Relaxed structures from a DFT study of interstitial F at the threading edge (a-type) dislocation in GaN (P63mc)

They can include metastable forms and reference structures, such as a clean host or a free molecule. Learned potentials proposed many of the starting structures, and made any amorphous part.

The defect in the perfect supercell (FGa336N336, charge +2, net moment 1 μB), relaxed in r2SCAN:
673
Lattice="17.5099 -19.2996 0 20.6935 19.2996 0 0 0 10.3674" pbc="T T T"
Ga 17.47 -17.442 0.009
Ga 15.895 -14.692 0.002
Ga 19.075 -14.678 0.006
Ga 22.28 -14.688 0.008
Ga 17.498 -11.933 0
Ga 20.689 -11.935 0.001
Ga 23.878 -11.939 0.001
Ga 7.969 -6.456 0.005
Ga 11.157 -6.444 0
Ga 9.58 -3.691 0.009
Ga 12.755 -3.68 -0.001
Ga 1.529 -0.893 0.029
Ga 11.171 -0.915 0.005
Ga 33.401 -0.917 -0.001
Ga 36.57 -0.912 0.006
Ga 9.568 1.842 0.008
Ga 34.991 1.846 0.001
Ga 3.129 1.875 0.029
Ga 6.389 1.861 0.029
Ga 7.966 4.606 0.005
Ga 11.15 4.6 0
Ga 23.873 10.103 0
Ga 27.06 10.1 -0.001
Ga 19.09 12.862 0.001
Ga 22.276 12.856 0.005
Ga 25.472 12.852 0.008
Ga 17.491 15.621 0.001
Ga 20.672 15.619 0.008
Ga 23.866 15.593 0.029
N 11.137 -11.951 1.949
N 9.552 -9.199 1.95
N 12.734 -9.193 1.95
N 15.916 -9.187 1.949
N 19.102 -9.188 1.95
N 22.286 -9.19 1.95
N 25.468 -9.191 1.949
N 14.332 -6.433 1.949
N 17.514 -6.432 1.948
N 20.696 -6.432 1.948
N 23.878 -6.433 1.948
N 27.059 -6.434 1.948
N 30.24 -6.434 1.948
N 15.928 -3.675 1.948
N 19.108 -3.674 1.947
N 22.287 -3.674 1.947
N 25.467 -3.676 1.947
N 28.647 -3.676 1.948
N 31.828 -3.676 1.95
N 14.34 -0.916 1.949
N 17.519 -0.915 1.947
N 20.697 -0.916 1.946
N 23.876 -0.916 1.946
N 27.054 -0.917 1.947
N 30.232 -0.918 1.948
N 15.922 1.841 1.949
N 19.104 1.842 1.947
N 22.284 1.842 1.947
N 25.463 1.841 1.947
N 28.643 1.84 1.948
N 31.821 1.841 1.949
N 14.326 4.596 1.95
N 17.51 4.598 1.948
N 20.692 4.599 1.948
N 23.873 4.599 1.948
N 27.054 4.597 1.948
N 30.234 4.596 1.948
N 12.732 7.351 1.95
N 15.916 7.353 1.949
N 19.1 7.356 1.949
N 22.283 7.357 1.949
N 25.464 7.355 1.95
N 28.647 7.352 1.949
N 11.14 10.108 1.949
N 14.323 10.108 1.949
N 17.507 10.11 1.95
N 17.484 -17.45 1.961
N 15.901 -14.697 1.953
N 19.081 -14.689 1.956
N 22.281 -14.704 1.961
N 14.318 -11.945 1.95
N 17.499 -11.939 1.951
N 20.69 -11.945 1.954
N 23.876 -11.948 1.953
N 7.965 -6.448 1.953
N 11.15 -6.439 1.952
N 6.379 -3.665 1.951
N 9.57 -3.686 1.956
N 12.747 -3.678 1.951
N 1.549 -0.9 1.966
N 4.766 -0.915 1.983
N 7.957 -0.935 1.951
N 11.161 -0.917 1.952
N 33.408 -0.916 1.95
N 36.583 -0.912 1.956
N 6.369 1.842 1.974
N 9.551 1.831 1.961
N 12.738 1.839 1.952
N 34.999 1.843 1.953
N 3.144 1.861 1.966
N 7.956 4.593 1.958
N 11.141 4.592 1.953
N 33.415 4.597 1.95
N 9.549 7.35 1.952
N 20.691 10.113 1.952
N 23.875 10.114 1.953
N 27.059 10.109 1.953
N 15.913 12.866 1.95
N 19.097 12.868 1.953
N 22.282 12.871 1.958
N 25.472 12.872 1.961
N 17.5 15.624 1.953
N 20.687 15.626 1.961
N 23.872 15.619 1.974
Ga 3.124 -1.843 2.542
Ga 4.75 0.971 2.543
Ga 14.306 -15.617 2.591
Ga 17.485 -15.604 2.595
Ga 20.671 -15.582 2.594
Ga 12.727 -12.866 2.589
Ga 15.907 -12.855 2.591
Ga 22.283 -12.851 2.594
Ga 19.089 -12.842 2.591
Ga 11.146 -10.117 2.588
Ga 14.327 -10.107 2.589
Ga 17.508 -10.098 2.589
Ga 20.694 -10.099 2.59
Ga 23.878 -10.102 2.59
Ga 27.06 -10.106 2.589
Ga 9.568 -7.37 2.587
Ga 12.748 -7.359 2.589
Ga 28.648 -7.352 2.587
Ga 15.926 -7.349 2.588
Ga 19.107 -7.347 2.588
Ga 22.288 -7.347 2.587
Ga 25.468 -7.35 2.587
Ga 4.784 -4.6 2.59
Ga 7.989 -4.618 2.572
Ga 11.172 -4.609 2.594
Ga 14.345 -4.598 2.589
Ga 17.522 -4.593 2.587
Ga 20.699 -4.592 2.586
Ga 23.877 -4.593 2.586
Ga 27.056 -4.595 2.586
Ga 30.234 -4.597 2.587
Ga 9.589 -1.851 2.572
Ga 6.377 -1.843 2.585
Ga 12.764 -1.842 2.587
Ga 15.936 -1.837 2.587
Ga 19.111 -1.836 2.586
Ga 22.287 -1.836 2.586
Ga 25.464 -1.838 2.586
Ga 28.64 -1.839 2.587
Ga 31.814 -1.84 2.588
Ga 34.985 -1.84 2.591
Ga 1.549 0.941 2.606
Ga 7.97 0.913 2.59
Ga 11.159 0.921 2.594
Ga 14.339 0.922 2.589
Ga 17.517 0.922 2.587
Ga 20.695 0.921 2.586
Ga 23.873 0.92 2.586
Ga 27.051 0.919 2.586
Ga 30.228 0.919 2.587
Ga 33.404 0.921 2.59
Ga 36.578 0.927 2.595
Ga 6.367 3.695 2.606
Ga 9.556 3.681 2.592
Ga 12.741 3.68 2.59
Ga 15.922 3.679 2.588
Ga 19.103 3.678 2.587
Ga 22.282 3.677 2.586
Ga 25.462 3.676 2.586
Ga 28.642 3.676 2.587
Ga 31.821 3.677 2.588
Ga 7.96 6.442 2.592
Ga 11.144 6.436 2.59
Ga 14.327 6.435 2.588
Ga 17.509 6.435 2.587
Ga 20.69 6.434 2.587
Ga 23.872 6.432 2.588
Ga 27.054 6.43 2.588
Ga 30.237 6.431 2.588
Ga 12.732 9.191 2.588
Ga 15.914 9.19 2.588
Ga 19.096 9.189 2.589
Ga 22.28 9.188 2.59
Ga 25.465 9.185 2.59
Ga 28.652 9.183 2.589
Ga 14.318 11.945 2.588
Ga 17.499 11.944 2.59
Ga 20.683 11.942 2.592
Ga 23.873 11.942 2.592
Ga 27.065 11.936 2.595
Ga 15.902 14.701 2.59
Ga 19.081 14.699 2.594
Ga 22.265 14.695 2.606
Ga 20.642 17.458 2.594
N 14.312 -15.62 4.543
N 17.491 -15.608 4.548
N 20.662 -15.558 4.547
N 12.731 -12.869 4.541
N 15.911 -12.859 4.543
N 22.284 -12.859 4.547
N 19.089 -12.838 4.543
N 11.152 -10.122 4.54
N 14.33 -10.11 4.541
N 17.509 -10.098 4.541
N 20.695 -10.104 4.542
N 23.877 -10.108 4.542
N 27.058 -10.111 4.542
N 9.584 -7.386 4.539
N 12.752 -7.361 4.541
N 15.927 -7.351 4.54
N 22.288 -7.351 4.54
N 25.468 -7.353 4.54
N 28.649 -7.355 4.54
N 19.107 -7.35 4.54
N 8.04 -4.672 4.526
N 11.179 -4.614 4.545
N 14.348 -4.6 4.54
N 17.522 -4.596 4.539
N 20.699 -4.595 4.539
N 23.877 -4.596 4.539
N 27.056 -4.597 4.539
N 30.236 -4.598 4.54
N 9.661 -1.868 4.525
N 3.026 -1.841 4.519
N 12.785 -1.847 4.538
N 15.941 -1.839 4.539
N 19.112 -1.837 4.538
N 22.287 -1.837 4.538
N 25.464 -1.839 4.538
N 28.641 -1.84 4.539
N 31.815 -1.841 4.54
N 34.981 -1.842 4.543
N 11.15 0.917 4.55
N 14.334 0.921 4.542
N 17.515 0.922 4.54
N 20.694 0.922 4.538
N 23.873 0.92 4.538
N 27.052 0.919 4.539
N 30.231 0.919 4.54
N 33.409 0.92 4.543
N 36.584 0.924 4.548
N 4.699 1.054 4.519
N 9.549 3.676 4.546
N 12.735 3.678 4.543
N 15.919 3.679 4.54
N 19.101 3.68 4.539
N 22.282 3.679 4.539
N 25.463 3.678 4.539
N 28.644 3.677 4.54
N 31.825 3.677 4.541
N 7.956 6.431 4.545
N 11.14 6.432 4.543
N 14.324 6.434 4.541
N 17.508 6.436 4.54
N 20.691 6.437 4.54
N 23.872 6.436 4.54
N 27.055 6.434 4.54
N 30.239 6.432 4.541
N 12.731 9.189 4.541
N 15.915 9.191 4.541
N 19.099 9.194 4.542
N 22.282 9.194 4.543
N 25.465 9.192 4.543
N 28.652 9.187 4.543
N 14.32 11.945 4.541
N 17.504 11.947 4.543
N 20.689 11.952 4.546
N 23.873 11.951 4.546
N 15.907 14.702 4.543
N 19.089 14.702 4.547
N 20.617 17.455 4.547
N 4.788 -4.582 4.553
N 6.632 -1.989 4.63
N 1.557 0.937 4.566
N 7.956 0.901 4.553
N 6.362 3.669 4.562
N 27.065 11.946 4.55
N 22.285 14.713 4.562
Ga 4.36 -0.681 5.03
Ga 17.455 -17.433 5.192
Ga 15.891 -14.688 5.184
Ga 19.06 -14.654 5.185
Ga 22.282 -14.682 5.189
Ga 11.139 -11.957 5.181
Ga 14.316 -11.943 5.181
Ga 17.494 -11.925 5.183
Ga 20.689 -11.932 5.183
Ga 23.879 -11.936 5.183
Ga 9.564 -9.22 5.182
Ga 12.74 -9.198 5.181
Ga 15.918 -9.184 5.181
Ga 19.103 -9.182 5.181
Ga 22.287 -9.183 5.181
Ga 25.47 -9.186 5.18
Ga 8.003 -6.505 5.185
Ga 11.168 -6.454 5.183
Ga 14.341 -6.436 5.18
Ga 17.519 -6.43 5.179
Ga 20.699 -6.429 5.179
Ga 23.879 -6.43 5.179
Ga 27.058 -6.432 5.179
Ga 30.238 -6.435 5.179
Ga 6.458 -3.9 5.22
Ga 9.605 -3.705 5.186
Ga 12.77 -3.684 5.182
Ga 15.939 -3.676 5.18
Ga 19.113 -3.673 5.178
Ga 22.289 -3.673 5.178
Ga 25.467 -3.675 5.178
Ga 28.644 -3.676 5.178
Ga 31.821 -3.678 5.18
Ga 1.444 -0.899 5.19
Ga 8.201 -0.886 5.22
Ga 11.231 -0.92 5.184
Ga 14.367 -0.916 5.181
Ga 17.529 -0.915 5.179
Ga 20.701 -0.916 5.178
Ga 23.876 -0.917 5.178
Ga 27.051 -0.918 5.178
Ga 30.224 -0.919 5.179
Ga 33.391 -0.917 5.182
Ga 36.541 -0.912 5.185
Ga 6.372 1.838 5.19
Ga 12.753 1.846 5.183
Ga 15.93 1.844 5.18
Ga 19.107 1.842 5.178
Ga 22.285 1.84 5.178
Ga 25.462 1.839 5.178
Ga 28.639 1.839 5.179
Ga 31.814 1.841 5.181
Ga 34.985 1.848 5.184
Ga 9.574 1.855 5.187
Ga 3.091 1.952 5.19
Ga 7.965 4.604 5.184
Ga 11.151 4.602 5.183
Ga 14.332 4.6 5.181
Ga 17.513 4.598 5.179
Ga 20.693 4.597 5.178
Ga 23.872 4.595 5.179
Ga 27.052 4.593 5.179
Ga 30.231 4.594 5.18
Ga 33.41 4.597 5.182
Ga 25.463 7.347 5.18
Ga 28.646 7.344 5.181
Ga 9.553 7.357 5.182
Ga 12.736 7.355 5.181
Ga 15.918 7.353 5.18
Ga 19.099 7.352 5.18
Ga 22.281 7.35 5.18
Ga 11.141 10.11 5.18
Ga 14.322 10.109 5.18
Ga 17.504 10.107 5.181
Ga 20.688 10.105 5.182
Ga 23.872 10.1 5.183
Ga 27.059 10.093 5.184
Ga 25.463 12.84 5.187
Ga 15.907 12.863 5.181
Ga 19.089 12.86 5.184
Ga 22.276 12.857 5.184
Ga 17.488 15.62 5.183
Ga 20.667 15.614 5.189
Ga 23.876 15.619 5.19
N 5.841 -1.533 5.668
N 17.479 -17.447 7.143
N 15.897 -14.695 7.137
N 19.067 -14.675 7.138
N 22.278 -14.704 7.145
N 11.138 -11.954 7.133
N 14.317 -11.945 7.134
N 17.496 -11.934 7.135
N 20.689 -11.944 7.137
N 23.877 -11.948 7.137
N 9.557 -9.21 7.134
N 12.735 -9.195 7.133
N 15.915 -9.186 7.133
N 19.102 -9.188 7.133
N 22.286 -9.19 7.133
N 25.469 -9.191 7.133
N 7.983 -6.476 7.137
N 11.155 -6.446 7.136
N 14.334 -6.434 7.133
N 17.515 -6.432 7.132
N 20.697 -6.432 7.132
N 23.878 -6.433 7.132
N 27.059 -6.434 7.132
N 30.24 -6.435 7.132
N 9.578 -3.691 7.141
N 12.755 -3.678 7.135
N 15.931 -3.675 7.132
N 19.109 -3.674 7.131
N 22.288 -3.675 7.13
N 25.467 -3.676 7.13
N 28.647 -3.676 7.131
N 31.827 -3.676 7.133
N 1.515 -0.902 7.146
N 11.195 -0.919 7.137
N 14.353 -0.915 7.133
N 17.523 -0.915 7.131
N 20.699 -0.915 7.13
N 23.876 -0.917 7.13
N 27.053 -0.917 7.13
N 30.23 -0.917 7.132
N 33.402 -0.915 7.134
N 36.564 -0.907 7.138
N 6.358 1.813 7.148
N 9.553 1.841 7.14
N 12.742 1.842 7.136
N 15.924 1.843 7.132
N 19.105 1.843 7.131
N 22.284 1.842 7.13
N 25.463 1.841 7.13
N 28.642 1.84 7.131
N 31.82 1.841 7.133
N 34.996 1.845 7.136
N 3.13 1.892 7.146
N 7.963 4.593 7.138
N 11.144 4.595 7.136
N 14.328 4.597 7.133
N 17.511 4.599 7.132
N 20.692 4.599 7.131
N 23.873 4.598 7.131
N 27.053 4.596 7.132
N 30.233 4.596 7.132
N 33.414 4.597 7.134
N 28.646 7.349 7.133
N 9.55 7.351 7.135
N 12.733 7.352 7.133
N 15.917 7.354 7.133
N 19.1 7.355 7.132
N 22.282 7.355 7.133
N 25.464 7.353 7.133
N 11.141 10.108 7.133
N 14.324 10.109 7.133
N 17.507 10.11 7.134
N 20.691 10.112 7.135
N 23.874 10.11 7.136
N 27.058 10.105 7.136
N 15.913 12.866 7.134
N 19.098 12.867 7.137
N 22.285 12.864 7.138
N 25.465 12.865 7.14
N 17.5 15.625 7.137
N 20.686 15.628 7.145
N 23.891 15.643 7.148
N 6.425 -3.799 7.152
N 8.097 -0.908 7.152
F 4.362 -0.682 7.372
Ga 6.561 -1.949 7.617
Ga 14.304 -15.616 7.776
Ga 17.479 -15.601 7.782
Ga 20.649 -15.544 7.789
Ga 12.727 -12.867 7.774
Ga 15.905 -12.854 7.775
Ga 19.084 -12.832 7.779
Ga 22.283 -12.846 7.779
Ga 11.15 -10.123 7.774
Ga 14.328 -10.108 7.773
Ga 17.507 -10.095 7.774
Ga 20.694 -10.098 7.774
Ga 23.878 -10.101 7.774
Ga 27.061 -10.105 7.773
Ga 9.579 -7.387 7.779
Ga 12.752 -7.362 7.774
Ga 28.648 -7.352 7.771
Ga 15.927 -7.349 7.773
Ga 19.108 -7.347 7.772
Ga 22.288 -7.347 7.771
Ga 25.468 -7.35 7.771
Ga 8.034 -4.669 7.806
Ga 4.784 -4.62 7.802
Ga 11.183 -4.615 7.775
Ga 14.35 -4.6 7.774
Ga 17.524 -4.594 7.771
Ga 20.7 -4.593 7.77
Ga 23.878 -4.593 7.77
Ga 27.056 -4.595 7.77
Ga 30.233 -4.597 7.771
Ga 9.655 -1.864 7.806
Ga 12.784 -1.843 7.779
Ga 15.943 -1.838 7.773
Ga 19.113 -1.836 7.771
Ga 22.288 -1.836 7.77
Ga 25.464 -1.838 7.77
Ga 28.639 -1.839 7.771
Ga 31.811 -1.84 7.773
Ga 34.974 -1.841 7.779
Ga 1.539 0.947 7.795
Ga 7.987 0.923 7.802
Ga 11.164 0.922 7.776
Ga 14.342 0.923 7.773
Ga 17.519 0.922 7.771
Ga 20.696 0.921 7.77
Ga 23.873 0.92 7.769
Ga 27.051 0.919 7.77
Ga 30.227 0.919 7.771
Ga 33.401 0.922 7.775
Ga 36.572 0.931 7.782
Ga 6.38 3.714 7.782
Ga 9.564 3.684 7.782
Ga 12.743 3.681 7.775
Ga 15.923 3.68 7.772
Ga 19.103 3.679 7.77
Ga 22.282 3.677 7.77
Ga 25.462 3.676 7.77
Ga 28.641 3.675 7.771
Ga 31.82 3.677 7.773
Ga 7.963 6.446 7.777
Ga 11.146 6.438 7.774
Ga 14.328 6.436 7.772
Ga 17.509 6.435 7.771
Ga 20.69 6.433 7.771
Ga 23.872 6.431 7.772
Ga 27.054 6.429 7.772
Ga 30.237 6.429 7.772
Ga 12.732 9.191 7.772
Ga 15.914 9.19 7.772
Ga 19.096 9.188 7.773
Ga 22.28 9.186 7.774
Ga 25.465 9.182 7.775
Ga 28.653 9.18 7.774
Ga 14.318 11.945 7.772
Ga 17.499 11.943 7.774
Ga 20.681 11.939 7.777
Ga 23.873 11.934 7.782
Ga 27.066 11.931 7.776
Ga 15.901 14.7 7.774
Ga 19.078 14.696 7.779
Ga 22.255 14.675 7.782
Ga 20.598 17.458 7.789
Ga 2.902 -1.945 7.902
Ga 4.728 1.214 7.901
N 6.344 -1.824 9.605
N 14.315 -15.62 9.728
N 17.496 -15.614 9.733
N 20.678 -15.605 9.737
N 12.73 -12.866 9.726
N 15.912 -12.861 9.727
N 19.094 -12.853 9.73
N 22.282 -12.864 9.731
N 11.145 -10.113 9.726
N 14.328 -10.108 9.725
N 17.509 -10.102 9.726
N 20.694 -10.106 9.726
N 23.876 -10.11 9.726
N 27.058 -10.111 9.725
N 9.56 -7.359 9.73
N 12.743 -7.356 9.726
N 15.924 -7.35 9.725
N 19.106 -7.35 9.724
N 22.287 -7.352 9.724
N 25.468 -7.354 9.724
N 28.649 -7.354 9.724
N 4.772 -4.59 9.745
N 7.974 -4.601 9.747
N 11.159 -4.602 9.727
N 14.338 -4.597 9.726
N 17.518 -4.595 9.723
N 20.697 -4.595 9.723
N 23.877 -4.596 9.723
N 27.057 -4.597 9.723
N 30.237 -4.597 9.724
N 9.566 -1.846 9.747
N 12.749 -1.841 9.73
N 15.929 -1.838 9.725
N 19.107 -1.837 9.723
N 22.286 -1.838 9.722
N 25.465 -1.838 9.722
N 28.643 -1.839 9.723
N 31.821 -1.84 9.725
N 34.998 -1.839 9.73
N 1.568 0.931 9.739
N 7.955 0.919 9.745
N 11.145 0.918 9.729
N 14.33 0.92 9.726
N 17.513 0.921 9.723
N 20.693 0.921 9.722
N 23.873 0.921 9.722
N 27.053 0.92 9.723
N 30.233 0.919 9.724
N 33.412 0.92 9.727
N 36.592 0.923 9.733
N 6.362 3.677 9.732
N 9.548 3.673 9.734
N 12.734 3.676 9.727
N 15.918 3.678 9.725
N 19.101 3.679 9.723
N 22.282 3.679 9.723
N 25.463 3.678 9.723
N 28.644 3.677 9.724
N 31.826 3.677 9.725
N 7.956 6.432 9.729
N 11.14 6.431 9.727
N 14.324 6.434 9.725
N 17.508 6.436 9.724
N 20.691 6.437 9.724
N 23.873 6.437 9.724
N 27.055 6.435 9.725
N 30.239 6.434 9.725
N 12.731 9.189 9.725
N 15.915 9.191 9.725
N 19.099 9.193 9.726
N 22.282 9.195 9.727
N 25.466 9.193 9.727
N 28.651 9.191 9.726
N 14.321 11.946 9.725
N 17.505 11.948 9.727
N 27.061 11.949 9.729
N 20.689 11.951 9.729
N 23.876 11.953 9.734
N 15.909 14.703 9.726
N 19.093 14.706 9.731
N 22.279 14.709 9.732
N 20.666 17.465 9.737
N 3.145 -1.837 9.781
N 4.755 0.95 9.781
Ga 6.376 -3.674 10.341
Ga 4.774 -0.919 10.339
Ga 7.963 -0.928 10.341
Ga 11.137 -11.952 10.365
Ga 14.317 -11.943 10.365
Ga 9.554 -9.203 10.366
Ga 12.737 -9.194 10.365
Ga 15.918 -9.185 10.365
Ga 19.102 -9.183 10.365
Ga 22.286 -9.184 10.365
Ga 25.469 -9.187 10.364
Ga 14.337 -6.434 10.365
Ga 17.517 -6.43 10.363
Ga 20.698 -6.429 10.363
Ga 23.878 -6.43 10.362
Ga 27.058 -6.432 10.362
Ga 30.238 -6.434 10.363
Ga 15.933 -3.675 10.364
Ga 19.11 -3.673 10.362
Ga 22.288 -3.674 10.362
Ga 25.466 -3.675 10.362
Ga 28.644 -3.676 10.362
Ga 31.822 -3.678 10.364
Ga 14.347 -0.916 10.365
Ga 17.522 -0.916 10.363
Ga 20.698 -0.916 10.362
Ga 23.875 -0.917 10.361
Ga 27.052 -0.918 10.362
Ga 30.228 -0.918 10.363
Ga 12.747 1.842 10.366
Ga 15.927 1.842 10.363
Ga 19.106 1.841 10.362
Ga 22.284 1.84 10.361
Ga 25.462 1.839 10.362
Ga 28.64 1.839 10.363
Ga 31.817 1.84 10.365
Ga 14.331 4.598 10.364
Ga 17.512 4.598 10.363
Ga 20.692 4.597 10.362
Ga 23.872 4.595 10.362
Ga 27.052 4.594 10.363
Ga 30.232 4.595 10.364
Ga 33.411 4.598 10.366
Ga 25.464 7.349 10.364
Ga 28.647 7.348 10.364
Ga 9.553 7.357 10.366
Ga 12.736 7.354 10.364
Ga 15.917 7.353 10.363
Ga 19.099 7.352 10.363
Ga 22.281 7.351 10.364
Ga 11.141 10.111 10.364
Ga 14.322 10.109 10.364
Ga 17.504 10.107 10.365
Ga 20.688 10.105 10.366
Ga 15.908 12.864 10.365
